Relaxed structures from a DFT study of these cases:
- a 2-atom W cluster on TiN(111), with a full layer of F in the places of the next N
- a single W adatom on TiN(111), with a full layer of F in the places of the next N
- a 3-atom W cluster on TiN(111), with a full layer of F in the places of the next N
- a 4-atom W cluster on TiN(111), with a full layer of F in the places of the next N
- a 5-atom W cluster on TiN(111), with a full layer of F in the places of the next N
- a 6-atom W cluster on TiN(111), with a full layer of F in the places of the next N

They can include metastable forms and reference structures, such as a clean host or a free molecule. Learned potentials proposed many of the starting structures, and made any amorphous part.

A slab (F12N36O12Ti48W3, net moment 0.8 μB), relaxed in RPBE with the first 48 atoms held:
111
Lattice="10.3475 0 0 -5.1737 8.9612 0 0 0 27.9" pbc="T T F"
O 1.725 0 2
O 6.898 0 2
O -0.862 1.494 2
O 4.311 1.494 2
O 1.725 2.987 2
O 6.898 2.987 2
O -0.862 4.481 2
O 4.311 4.481 2
O -3.449 5.974 2
O 1.725 5.974 2
O -0.862 7.468 2
O 4.311 7.468 2
Ti 3.449 0 2.95
Ti 8.623 0 2.95
Ti 0.862 1.494 2.95
Ti 6.036 1.494 2.95
Ti -1.725 2.987 2.95
Ti 3.449 2.987 2.95
Ti 0.862 4.481 2.95
Ti 6.036 4.481 2.95
Ti -1.725 5.974 2.95
Ti 3.449 5.974 2.95
Ti -4.312 7.468 2.95
Ti 0.862 7.468 2.95
N 0 0 4.17
N 5.174 0 4.17
N 2.587 1.494 4.17
N 7.761 1.494 4.17
N 0 2.987 4.17
N 5.174 2.987 4.17
N -2.587 4.481 4.17
N 2.587 4.481 4.17
N 0 5.974 4.17
N 5.174 5.974 4.17
N -2.587 7.468 4.17
N 2.587 7.468 4.17
Ti 1.725 0 5.389
Ti 6.898 0 5.389
Ti -0.862 1.494 5.389
Ti 4.311 1.494 5.389
Ti 1.725 2.987 5.389
Ti 6.898 2.987 5.389
Ti -0.862 4.481 5.389
Ti 4.311 4.481 5.389
Ti -3.449 5.974 5.389
Ti 1.725 5.974 5.389
Ti -0.862 7.468 5.389
Ti 4.311 7.468 5.389
N 3.448 0.002 6.658
N 0.867 1.494 6.659
N 6.036 1.493 6.669
N -1.724 2.991 6.659
N 3.447 2.985 6.659
N 0.863 4.481 6.669
N 6.039 4.483 6.659
N -1.727 5.97 6.658
N 3.447 5.978 6.659
N -4.312 7.468 6.669
N 0.865 7.468 6.658
N 3.449 8.959 6.659
Ti -0.003 0.012 7.923
Ti 2.59 1.492 7.926
Ti 7.775 1.497 7.917
Ti -0.002 2.976 7.919
Ti 5.169 3.001 7.917
Ti 2.599 4.484 7.923
Ti 7.758 4.477 7.931
Ti -0.007 5.986 7.917
Ti 5.165 5.967 7.918
Ti -2.574 7.467 7.917
Ti 2.584 7.47 7.926
Ti -0.007 8.949 7.924
N -0.862 1.492 9.094
N 4.31 4.48 9.094
N -0.862 7.468 9.095
N 1.731 0.012 9.184
N 4.302 1.493 9.186
N 1.741 2.978 9.188
N 6.906 3 9.182
N -0.877 4.473 9.187
N 1.732 5.986 9.184
N 6.899 5.958 9.187
N 4.295 7.477 9.188
N 1.729 8.953 9.186
Ti 8.66 0.05 10.283
Ti 0.792 1.494 10.282
Ti 6.036 1.494 10.253
Ti -1.69 2.928 10.277
Ti 3.474 3.044 10.282
Ti 0.862 4.484 10.272
Ti 5.968 4.481 10.277
Ti 3.485 5.913 10.282
Ti -1.688 6.037 10.278
Ti -4.309 7.469 10.272
Ti 0.796 7.46 10.277
Ti -1.698 8.9 10.277
F 2.598 1.499 11.521
F 7.756 4.473 11.532
F 2.586 7.48 11.521
F 5.196 0.038 11.625
F 0.003 3.006 11.618
F 2.574 4.476 11.622
F 0.006 5.961 11.621
F 5.188 5.986 11.618
F -2.602 7.466 11.621
F 5.176 8.948 11.622
F 7.671 1.561 11.802
F 5.277 2.943 11.801
W 6.541 2.367 13.763
W 7.262 3.61 15.556
W 6.121 1.634 15.898

A slab (F12N36O12Ti48W3, net moment 1 μB), relaxed in PBEsol with the first 48 atoms held:
111
Lattice="10.3475 0 0 -5.1737 8.9612 0 0 0 27.9" pbc="T T F"
O 1.725 0 2
O 6.898 0 2
O -0.862 1.494 2
O 4.311 1.494 2
O 1.725 2.987 2
O 6.898 2.987 2
O -0.862 4.481 2
O 4.311 4.481 2
O -3.449 5.974 2
O 1.725 5.974 2
O -0.862 7.468 2
O 4.311 7.468 2
Ti 3.449 0 2.95
Ti 8.623 0 2.95
Ti 0.862 1.494 2.95
Ti 6.036 1.494 2.95
Ti -1.725 2.987 2.95
Ti 3.449 2.987 2.95
Ti 0.862 4.481 2.95
Ti 6.036 4.481 2.95
Ti -1.725 5.974 2.95
Ti 3.449 5.974 2.95
Ti -4.312 7.468 2.95
Ti 0.862 7.468 2.95
N 0 0 4.17
N 5.174 0 4.17
N 2.587 1.494 4.17
N 7.761 1.494 4.17
N 0 2.987 4.17
N 5.174 2.987 4.17
N -2.587 4.481 4.17
N 2.587 4.481 4.17
N 0 5.974 4.17
N 5.174 5.974 4.17
N -2.587 7.468 4.17
N 2.587 7.468 4.17
Ti 1.725 0 5.389
Ti 6.898 0 5.389
Ti -0.862 1.494 5.389
Ti 4.311 1.494 5.389
Ti 1.725 2.987 5.389
Ti 6.898 2.987 5.389
Ti -0.862 4.481 5.389
Ti 4.311 4.481 5.389
Ti -3.449 5.974 5.389
Ti 1.725 5.974 5.389
Ti -0.862 7.468 5.389
Ti 4.311 7.468 5.389
N 8.623 0.001 6.612
N 0.865 1.494 6.613
N 6.036 1.494 6.613
N -1.723 2.987 6.613
N 3.449 2.988 6.612
N 0.864 4.48 6.614
N 6.035 4.482 6.612
N -1.725 5.974 6.612
N 3.448 5.976 6.613
N -4.313 7.469 6.614
N 0.861 7.466 6.612
N -1.726 8.96 6.612
Ti -0.001 0.006 7.85
Ti 2.592 1.492 7.849
Ti 7.763 1.497 7.847
Ti 0.003 2.984 7.849
Ti 5.175 2.991 7.846
Ti 2.592 4.482 7.85
Ti 7.758 4.476 7.848
Ti -0.002 5.972 7.849
Ti -2.588 7.465 7.848
Ti 2.583 7.471 7.849
Ti -0.002 8.958 7.847
Ti 5.169 5.976 7.85
N -0.863 7.467 9.048
N 1.726 0.002 9.053
N 4.308 1.496 9.051
N 9.482 1.492 9.054
N 1.729 2.986 9.054
N 6.898 2.987 9.064
N -0.864 4.482 9.05
N 4.311 4.478 9.054
N -3.448 5.973 9.05
N 1.725 5.976 9.053
N 4.309 7.471 9.054
N 1.728 8.959 9.05
Ti 0.857 1.492 10.127
Ti 6.023 1.471 10.09
Ti -1.705 2.998 10.112
Ti 3.429 2.99 10.124
Ti 0.863 4.483 10.127
Ti 6.036 4.503 10.112
Ti -1.718 5.986 10.125
Ti 3.45 5.969 10.127
Ti -4.309 7.47 10.127
Ti 0.859 7.465 10.126
Ti 3.462 8.945 10.124
Ti -1.725 8.956 10.126
F 5.188 0.025 11.406
F 10.345 -0.001 11.394
F 2.591 1.496 11.387
F -0.005 2.99 11.393
F 2.587 4.478 11.395
F 7.747 4.457 11.414
F 0 5.975 11.393
F 5.179 5.971 11.392
F -2.587 7.468 11.394
F 2.586 7.473 11.387
F 7.712 1.547 11.548
F 5.244 2.971 11.548
W 6.582 2.439 13.304
W 7.304 3.693 15.06
W 6.182 1.749 15.42

A slab (F12N36O12Ti48W4, net moment 1.1 μB), relaxed in r2SCAN+rVV10 with the first 48 atoms held:
112
Lattice="10.3475 0 0 -5.1737 8.9612 0 0 0 27.9" pbc="T T F"
O 1.725 0 2
O 6.898 0 2
O -0.862 1.494 2
O 4.311 1.494 2
O 1.725 2.987 2
O 6.898 2.987 2
O -0.862 4.481 2
O 4.311 4.481 2
O -3.449 5.974 2
O 1.725 5.974 2
O -0.862 7.468 2
O 4.311 7.468 2
Ti 3.449 0 2.95
Ti 8.623 0 2.95
Ti 0.862 1.494 2.95
Ti 6.036 1.494 2.95
Ti -1.725 2.987 2.95
Ti 3.449 2.987 2.95
Ti 0.862 4.481 2.95
Ti 6.036 4.481 2.95
Ti -1.725 5.974 2.95
Ti 3.449 5.974 2.95
Ti -4.312 7.468 2.95
Ti 0.862 7.468 2.95
N 0 0 4.17
N 5.174 0 4.17
N 2.587 1.494 4.17
N 7.761 1.494 4.17
N 0 2.987 4.17
N 5.174 2.987 4.17
N -2.587 4.481 4.17
N 2.587 4.481 4.17
N 0 5.974 4.17
N 5.174 5.974 4.17
N -2.587 7.468 4.17
N 2.587 7.468 4.17
Ti 1.725 0 5.389
Ti 6.898 0 5.389
Ti -0.862 1.494 5.389
Ti 4.311 1.494 5.389
Ti 1.725 2.987 5.389
Ti 6.898 2.987 5.389
Ti -0.862 4.481 5.389
Ti 4.311 4.481 5.389
Ti -3.449 5.974 5.389
Ti 1.725 5.974 5.389
Ti -0.862 7.468 5.389
Ti 4.311 7.468 5.389
N 3.451 0.003 6.636
N 8.628 0.002 6.624
N 0.863 1.492 6.619
N 6.033 1.5 6.626
N -1.723 2.992 6.636
N 3.456 2.988 6.626
N 0.861 4.486 6.624
N 6.036 4.48 6.621
N -1.72 5.976 6.625
N 3.452 5.978 6.636
N -4.313 7.473 6.625
N 0.861 7.468 6.619
Ti 0.003 0.009 7.869
Ti 2.576 1.505 7.869
Ti 7.752 1.485 7.865
Ti 0.017 2.985 7.868
Ti 5.181 2.999 7.873
Ti 2.584 4.469 7.865
Ti 7.749 4.496 7.868
Ti 0.006 5.981 7.869
Ti 5.192 5.972 7.868
Ti -2.593 7.458 7.869
Ti 2.576 7.481 7.868
Ti 0.015 8.958 7.869
N 1.721 2.985 9.012
N -3.449 5.975 9.013
N 1.724 8.957 9.012
N -0.844 1.476 9.093
N 4.321 1.509 9.12
N 6.884 3.002 9.114
N -0.852 4.492 9.122
N 4.331 4.476 9.114
N 1.701 5.981 9.093
N -0.856 7.455 9.105
N 4.316 7.483 9.122
N -3.464 8.96 9.105
Ti 8.636 2.95 10.146
Ti 3.411 5.967 10.147
Ti 8.544 0.027 10.186
Ti 6.094 1.432 10.181
Ti 0.905 1.551 10.181
Ti 3.367 3.007 10.182
Ti 0.924 4.426 10.185
Ti 6.068 4.538 10.179
Ti -1.793 6.002 10.182
Ti -4.254 7.422 10.181
Ti 0.891 7.534 10.181
Ti -1.73 8.951 10.175
F 0.001 0.002 11.359
F 5.176 2.987 11.363
F 0.001 5.976 11.359
F 5.154 0.017 11.461
F 2.611 1.485 11.461
F 7.777 1.555 11.512
F -0.029 2.995 11.464
F 2.629 4.525 11.51
F 2.608 7.447 11.464
F -2.57 7.499 11.495
F -2.458 4.402 11.597
F 5.041 6.049 11.598
W 7.306 4.128 13.714
W 5.104 5.43 13.722
W 5.408 3.46 15.094
W 6.587 5.383 15.574

A slab (F12N36O12Ti48W4, net moment 0.8 μB), relaxed in r2SCAN+rVV10 with the first 48 atoms held:
112
Lattice="10.3475 0 0 -5.1737 8.9612 0 0 0 27.9" pbc="T T F"
O 1.725 0 2
O 6.898 0 2
O -0.862 1.494 2
O 4.311 1.494 2
O 1.725 2.987 2
O 6.898 2.987 2
O -0.862 4.481 2
O 4.311 4.481 2
O -3.449 5.974 2
O 1.725 5.974 2
O -0.862 7.468 2
O 4.311 7.468 2
Ti 3.449 0 2.95
Ti 8.623 0 2.95
Ti 0.862 1.494 2.95
Ti 6.036 1.494 2.95
Ti -1.725 2.987 2.95
Ti 3.449 2.987 2.95
Ti 0.862 4.481 2.95
Ti 6.036 4.481 2.95
Ti -1.725 5.974 2.95
Ti 3.449 5.974 2.95
Ti -4.312 7.468 2.95
Ti 0.862 7.468 2.95
N 0 0 4.17
N 5.174 0 4.17
N 2.587 1.494 4.17
N 7.761 1.494 4.17
N 0 2.987 4.17
N 5.174 2.987 4.17
N -2.587 4.481 4.17
N 2.587 4.481 4.17
N 0 5.974 4.17
N 5.174 5.974 4.17
N -2.587 7.468 4.17
N 2.587 7.468 4.17
Ti 1.725 0 5.389
Ti 6.898 0 5.389
Ti -0.862 1.494 5.389
Ti 4.311 1.494 5.389
Ti 1.725 2.987 5.389
Ti 6.898 2.987 5.389
Ti -0.862 4.481 5.389
Ti 4.311 4.481 5.389
Ti -3.449 5.974 5.389
Ti 1.725 5.974 5.389
Ti -0.862 7.468 5.389
Ti 4.311 7.468 5.389
N 8.621 0.003 6.624
N 0.862 1.493 6.637
N 6.041 1.491 6.623
N 3.449 2.989 6.624
N 8.623 2.984 6.624
N 0.865 4.483 6.623
N 6.035 4.481 6.635
N -1.73 5.98 6.624
N 3.448 5.972 6.624
N -4.309 7.468 6.626
N 0.863 7.468 6.635
N -1.73 8.957 6.624
Ti 5.162 0.012 7.861
Ti 2.599 1.492 7.872
Ti 7.766 1.493 7.869
Ti -0.006 3 7.874
Ti 5.168 2.973 7.872
Ti -2.572 4.482 7.862
Ti 2.589 4.48 7.86
Ti -0.012 5.965 7.869
Ti 5.167 5.983 7.873
Ti -2.594 7.47 7.879
Ti 2.593 7.468 7.875
Ti 5.166 8.95 7.868
N 4.31 1.494 9.016
N -0.862 4.481 9.016
N 4.309 7.468 9
N 6.926 0.005 9.112
N 9.471 1.496 9.116
N 1.735 3.008 9.096
N 6.909 2.962 9.092
N 4.297 4.482 9.111
N -3.46 5.999 9.124
N 1.745 5.969 9.107
N -0.888 7.466 9.101
N -3.453 8.943 9.126
Ti 6.053 4.448 10.148
Ti 3.491 0.059 10.181
Ti 0.873 1.522 10.156
Ti 5.966 1.474 10.174
Ti 3.485 2.931 10.176
Ti -1.696 3.055 10.178
Ti 0.796 4.499 10.172
Ti -1.697 5.91 10.178
Ti 3.49 6.044 10.192
Ti 0.844 7.471 10.163
Ti 5.951 7.478 10.213
Ti 3.504 8.892 10.204
F 7.757 1.496 11.362
F 2.587 4.482 11.361
F -2.595 7.469 11.372
F 2.503 7.456 11.447
F 2.561 1.5 11.47
F 0.019 2.992 11.459
F 5.197 2.99 11.462
F 7.725 4.481 11.483
F 0.001 5.995 11.463
F 0.012 8.942 11.476
F 5.197 5.748 11.596
F 0.052 0.272 11.68
W 5.25 6.364 13.73
W 4.897 8.64 13.701
W 8.016 0.138 14.686
W 3.322 6.867 14.929

A slab (F12N36O12Ti48W4, net moment 1.4 μB), relaxed in r2SCAN+rVV10 with the first 48 atoms held:
112
Lattice="10.3475 0 0 -5.1737 8.9612 0 0 0 27.9" pbc="T T F"
O 1.725 0 2
O 6.898 0 2
O -0.862 1.494 2
O 4.311 1.494 2
O 1.725 2.987 2
O 6.898 2.987 2
O -0.862 4.481 2
O 4.311 4.481 2
O -3.449 5.974 2
O 1.725 5.974 2
O -0.862 7.468 2
O 4.311 7.468 2
Ti 3.449 0 2.95
Ti 8.623 0 2.95
Ti 0.862 1.494 2.95
Ti 6.036 1.494 2.95
Ti -1.725 2.987 2.95
Ti 3.449 2.987 2.95
Ti 0.862 4.481 2.95
Ti 6.036 4.481 2.95
Ti -1.725 5.974 2.95
Ti 3.449 5.974 2.95
Ti -4.312 7.468 2.95
Ti 0.862 7.468 2.95
N 0 0 4.17
N 5.174 0 4.17
N 2.587 1.494 4.17
N 7.761 1.494 4.17
N 0 2.987 4.17
N 5.174 2.987 4.17
N -2.587 4.481 4.17
N 2.587 4.481 4.17
N 0 5.974 4.17
N 5.174 5.974 4.17
N -2.587 7.468 4.17
N 2.587 7.468 4.17
Ti 1.725 0 5.389
Ti 6.898 0 5.389
Ti -0.862 1.494 5.389
Ti 4.311 1.494 5.389
Ti 1.725 2.987 5.389
Ti 6.898 2.987 5.389
Ti -0.862 4.481 5.389
Ti 4.311 4.481 5.389
Ti -3.449 5.974 5.389
Ti 1.725 5.974 5.389
Ti -0.862 7.468 5.389
Ti 4.311 7.468 5.389
N 3.438 0.01 6.612
N 0.871 1.509 6.625
N 6.035 1.504 6.612
N -1.71 2.982 6.612
N 3.445 2.994 6.636
N 0.871 4.48 6.636
N 6.013 4.484 6.622
N -1.715 5.979 6.612
N 3.445 5.967 6.638
N 0.877 7.449 6.622
N 6.032 7.458 6.615
N 3.442 8.953 6.615
Ti 0.002 0.004 7.777
Ti 7.758 4.479 7.76
Ti 0 8.958 7.761
Ti 2.59 1.508 7.906
Ti 7.763 1.494 7.859
Ti 0.011 2.997 7.906
Ti 5.165 2.981 7.887
Ti 2.587 4.481 7.873
Ti -0.001 5.963 7.887
Ti 5.157 5.979 7.906
Ti -2.587 7.47 7.859
Ti 2.599 7.456 7.906
N 6.923 0 9.036
N 6.872 2.963 9.017
N -3.461 5.995 9.036
N -0.87 7.433 9.018
N 1.749 0.004 9.055
N -0.871 1.516 9.055
N 4.286 1.533 9.087
N 1.722 2.984 9.148
N -0.816 4.478 9.087
N 4.293 7.436 9.092
N 4.315 4.494 9.156
N 1.734 5.983 9.156
Ti 8.708 0.009 10.147
Ti 5.999 1.417 10.127
Ti 8.535 3.058 10.109
Ti -1.772 5.904 10.127
Ti -4.347 7.546 10.148
Ti -1.619 8.92 10.109
Ti 0.812 1.408 10.172
Ti 6.143 4.477 10.152
Ti 0.806 7.558 10.152
Ti 3.39 3.094 10.338
Ti 0.984 4.483 10.338
Ti 3.415 5.916 10.391
F 7.748 1.505 11.325
F 5.466 5.985 11.349
F -2.57 7.462 11.325
F 2.45 7.726 11.349
F 2.592 1.205 11.417
F -0.253 2.848 11.417
F 5.402 2.94 11.39
F -0.155 6.149 11.39
F 5.136 0.056 11.506
F -2.52 4.476 11.506
F 5.163 8.943 11.5
F 3.499 6.066 12.605
W 2.532 4.386 12.766
W 3.411 2.263 13.278
W 0.254 4.086 13.277
W 1.478 2.561 14.483

A slab (F12N36O12Ti48W4, net moment 1 μB), relaxed in r2SCAN+rVV10 with the first 48 atoms held:
112
Lattice="10.3475 0 0 -5.1737 8.9612 0 0 0 27.9" pbc="T T F"
O 1.725 0 2
O 6.898 0 2
O -0.862 1.494 2
O 4.311 1.494 2
O 1.725 2.987 2
O 6.898 2.987 2
O -0.862 4.481 2
O 4.311 4.481 2
O -3.449 5.974 2
O 1.725 5.974 2
O -0.862 7.468 2
O 4.311 7.468 2
Ti 3.449 0 2.95
Ti 8.623 0 2.95
Ti 0.862 1.494 2.95
Ti 6.036 1.494 2.95
Ti -1.725 2.987 2.95
Ti 3.449 2.987 2.95
Ti 0.862 4.481 2.95
Ti 6.036 4.481 2.95
Ti -1.725 5.974 2.95
Ti 3.449 5.974 2.95
Ti -4.312 7.468 2.95
Ti 0.862 7.468 2.95
N 0 0 4.17
N 5.174 0 4.17
N 2.587 1.494 4.17
N 7.761 1.494 4.17
N 0 2.987 4.17
N 5.174 2.987 4.17
N -2.587 4.481 4.17
N 2.587 4.481 4.17
N 0 5.974 4.17
N 5.174 5.974 4.17
N -2.587 7.468 4.17
N 2.587 7.468 4.17
Ti 1.725 0 5.389
Ti 6.898 0 5.389
Ti -0.862 1.494 5.389
Ti 4.311 1.494 5.389
Ti 1.725 2.987 5.389
Ti 6.898 2.987 5.389
Ti -0.862 4.481 5.389
Ti 4.311 4.481 5.389
Ti -3.449 5.974 5.389
Ti 1.725 5.974 5.389
Ti -0.862 7.468 5.389
Ti 4.311 7.468 5.389
N 3.449 -0.001 6.629
N 8.624 0.001 6.634
N 0.861 1.499 6.623
N 6.035 1.493 6.624
N -1.719 2.984 6.625
N 3.45 2.985 6.636
N 0.855 4.479 6.621
N 6.031 4.482 6.624
N -1.726 5.974 6.636
N 3.456 5.976 6.624
N 0.861 7.467 6.622
N 6.034 7.461 6.624
Ti 2.573 4.492 7.84
Ti 7.747 4.466 7.845
Ti 0.001 8.959 7.845
Ti 0.017 -0.001 7.853
Ti 2.576 1.485 7.881
Ti 7.754 1.498 7.879
Ti 0.006 2.989 7.883
Ti 5.18 2.985 7.88
Ti 0.004 5.975 7.879
Ti 5.178 5.969 7.881
Ti -2.599 7.472 7.886
Ti 2.58 7.472 7.875
N 1.726 0.005 9.016
N 6.901 2.975 9.008
N 1.708 5.974 8.994
N -0.866 1.514 9.112
N 4.309 1.498 9.12
N 1.7 2.977 9.089
N -0.826 4.473 9.118
N 4.344 4.488 9.119
N 6.883 5.983 9.109
N 4.307 7.438 9.117
N -0.856 7.479 9.112
N 1.706 8.956 9.096
Ti 3.383 0.004 10.18
Ti 0.884 1.426 10.185
Ti 6.088 1.525 10.172
Ti 3.401 3.024 10.173
Ti 8.552 3.011 10.191
Ti 6.134 4.423 10.176
Ti 0.946 4.523 10.207
Ti 3.334 5.939 10.176
Ti -1.73 5.965 10.168
Ti 0.908 7.412 10.181
Ti -4.282 7.555 10.179
Ti 3.449 8.96 10.171
F 0.01 3 11.374
F 5.119 2.97 11.441
F 5.123 5.937 11.401
F 0.002 8.959 11.369
F 2.598 1.528 11.464
F 7.786 1.474 11.462
F -0.021 5.963 11.459
F -2.582 7.433 11.473
F 2.611 7.476 11.463
F 5.147 8.957 11.473
F -2.47 4.548 11.675
F 2.905 4.516 11.758
W 4.603 4.701 13.353
W 7.11 4.626 13.79
W 5.788 3.212 15.005
W 5.325 5.479 15.381

A slab (F12N36O12Ti48W4, net moment 0.7 μB), relaxed in r2SCAN+rVV10 with the first 48 atoms held:
112
Lattice="10.3475 0 0 -5.1737 8.9612 0 0 0 27.9" pbc="T T F"
O 1.725 0 2
O 6.898 0 2
O -0.862 1.494 2
O 4.311 1.494 2
O 1.725 2.987 2
O 6.898 2.987 2
O -0.862 4.481 2
O 4.311 4.481 2
O -3.449 5.974 2
O 1.725 5.974 2
O -0.862 7.468 2
O 4.311 7.468 2
Ti 3.449 0 2.95
Ti 8.623 0 2.95
Ti 0.862 1.494 2.95
Ti 6.036 1.494 2.95
Ti -1.725 2.987 2.95
Ti 3.449 2.987 2.95
Ti 0.862 4.481 2.95
Ti 6.036 4.481 2.95
Ti -1.725 5.974 2.95
Ti 3.449 5.974 2.95
Ti -4.312 7.468 2.95
Ti 0.862 7.468 2.95
N 0 0 4.17
N 5.174 0 4.17
N 2.587 1.494 4.17
N 7.761 1.494 4.17
N 0 2.987 4.17
N 5.174 2.987 4.17
N -2.587 4.481 4.17
N 2.587 4.481 4.17
N 0 5.974 4.17
N 5.174 5.974 4.17
N -2.587 7.468 4.17
N 2.587 7.468 4.17
Ti 1.725 0 5.389
Ti 6.898 0 5.389
Ti -0.862 1.494 5.389
Ti 4.311 1.494 5.389
Ti 1.725 2.987 5.389
Ti 6.898 2.987 5.389
Ti -0.862 4.481 5.389
Ti 4.311 4.481 5.389
Ti -3.449 5.974 5.389
Ti 1.725 5.974 5.389
Ti -0.862 7.468 5.389
Ti 4.311 7.468 5.389
N 8.621 0 6.627
N 0.864 1.474 6.623
N 6.05 1.491 6.611
N -1.72 2.996 6.617
N 3.454 2.977 6.617
N 0.876 4.483 6.611
N 6.038 4.499 6.623
N -1.727 5.988 6.613
N 3.447 5.974 6.627
N 0.859 7.468 6.606
N 6.019 7.467 6.635
N -1.728 8.947 6.613
Ti 5.176 0.024 7.831
Ti 0.026 2.979 7.814
Ti 5.2 2.994 7.814
Ti 0.002 5.95 7.83
Ti 2.578 7.468 7.836
Ti 2.596 1.464 7.853
Ti 7.783 1.517 7.858
Ti -2.578 4.51 7.853
Ti 2.609 4.456 7.858
Ti 5.152 5.982 7.898
Ti -2.627 7.467 7.865
Ti 5.152 8.953 7.899
N 6.898 0.001 9.049
N 4.326 1.492 9.038
N -0.848 4.481 9.037
N 1.725 5.972 9.049
N -0.876 7.468 8.996
N 9.471 1.483 9.083
N 1.728 2.992 9.068
N 6.902 2.981 9.068
N 4.298 4.491 9.083
N -3.448 5.989 9.123
N -3.449 8.946 9.123
N 4.331 7.467 9.174
Ti 0.852 1.52 10.129
Ti -1.693 3.014 10.124
Ti 3.48 2.96 10.124
Ti 6.025 4.454 10.129
Ti 5.988 1.395 10.228
Ti 0.815 4.579 10.228
Ti -1.65 6.018 10.245
Ti 0.815 7.467 10.162
Ti -1.651 8.916 10.245
Ti 3.336 6.061 10.29
Ti 3.336 8.873 10.291
Ti -4.212 7.468 10.422
F -0.065 0.166 11.383
F 2.529 1.568 11.351
F 7.802 1.643 11.352
F 0.007 2.951 11.374
F 5.181 3.022 11.373
F 2.629 4.33 11.352
F 7.702 4.405 11.351
F 5.109 5.807 11.383
W -1.741 7.468 12.341
W 0.286 6.035 12.53
F -3.753 7.466 12.502
W 2.33 7.466 12.496
W 0.288 8.899 12.53
F 5.432 1.162 13.947
F 0.254 4.811 13.946
F 3.288 7.466 14.106

A slab (F12N36O12Ti48W4, net moment 0.9 μB), relaxed in RPBE with the first 48 atoms held:
112
Lattice="10.3475 0 0 -5.1737 8.9612 0 0 0 27.9" pbc="T T F"
O 1.725 0 2
O 6.898 0 2
O -0.862 1.494 2
O 4.311 1.494 2
O 1.725 2.987 2
O 6.898 2.987 2
O -0.862 4.481 2
O 4.311 4.481 2
O -3.449 5.974 2
O 1.725 5.974 2
O -0.862 7.468 2
O 4.311 7.468 2
Ti 3.449 0 2.95
Ti 8.623 0 2.95
Ti 0.862 1.494 2.95
Ti 6.036 1.494 2.95
Ti -1.725 2.987 2.95
Ti 3.449 2.987 2.95
Ti 0.862 4.481 2.95
Ti 6.036 4.481 2.95
Ti -1.725 5.974 2.95
Ti 3.449 5.974 2.95
Ti -4.312 7.468 2.95
Ti 0.862 7.468 2.95
N 0 0 4.17
N 5.174 0 4.17
N 2.587 1.494 4.17
N 7.761 1.494 4.17
N 0 2.987 4.17
N 5.174 2.987 4.17
N -2.587 4.481 4.17
N 2.587 4.481 4.17
N 0 5.974 4.17
N 5.174 5.974 4.17
N -2.587 7.468 4.17
N 2.587 7.468 4.17
Ti 1.725 0 5.389
Ti 6.898 0 5.389
Ti -0.862 1.494 5.389
Ti 4.311 1.494 5.389
Ti 1.725 2.987 5.389
Ti 6.898 2.987 5.389
Ti -0.862 4.481 5.389
Ti 4.311 4.481 5.389
Ti -3.449 5.974 5.389
Ti 1.725 5.974 5.389
Ti -0.862 7.468 5.389
Ti 4.311 7.468 5.389
N 3.45 0.001 6.661
N 8.623 0 6.668
N 0.86 1.499 6.657
N 6.034 1.493 6.658
N -1.719 2.985 6.658
N 3.45 2.987 6.668
N 0.859 4.479 6.656
N 6.034 4.483 6.659
N -1.724 5.976 6.668
N 3.454 5.976 6.659
N 0.861 7.468 6.659
N 6.033 7.464 6.657
Ti 0.014 0.002 7.909
Ti 5.175 0.001 7.91
Ti 2.577 1.487 7.921
Ti 7.752 1.502 7.921
Ti 0.006 2.989 7.934
Ti 5.181 2.986 7.928
Ti 2.578 4.492 7.907
Ti 7.755 4.468 7.903
Ti 0.008 5.974 7.923
Ti 5.175 5.973 7.932
Ti -2.599 7.475 7.925
Ti 2.579 7.465 7.925
N 1.727 0.008 9.09
N 6.901 2.983 9.094
N 1.721 5.969 9.092
N -0.867 1.515 9.192
N 4.31 1.503 9.194
N 1.706 2.987 9.175
N -0.837 4.476 9.187
N 4.338 4.487 9.196
N 6.889 5.981 9.176
N 4.304 7.438 9.193
N -0.862 7.471 9.194
N 1.71 8.951 9.174
Ti 3.385 0.012 10.273
Ti 0.893 1.438 10.279
Ti 6.088 1.523 10.264
Ti 3.416 3.009 10.28
Ti 8.558 3.003 10.291
Ti 6.108 4.439 10.268
Ti 0.892 4.526 10.286
Ti 3.364 5.944 10.303
Ti -1.735 5.968 10.28
Ti 0.903 7.403 10.284
Ti -4.28 7.542 10.265
Ti 3.445 8.956 10.269
F 0.012 3.008 11.54
F 5.196 5.992 11.506
F 0 8.958 11.518
F 10.33 0.003 11.613
F 2.598 1.525 11.631
F 7.778 1.486 11.617
F 5.157 2.96 11.599
F -0.024 5.953 11.63
F -2.581 7.449 11.621
F 2.603 7.482 11.625
F 7.714 4.523 11.929
F 2.951 4.476 12.05
W 4.272 4.395 13.875
W 6.817 4.631 14.068
W 5.732 3.335 15.675
W 5.115 5.605 15.685
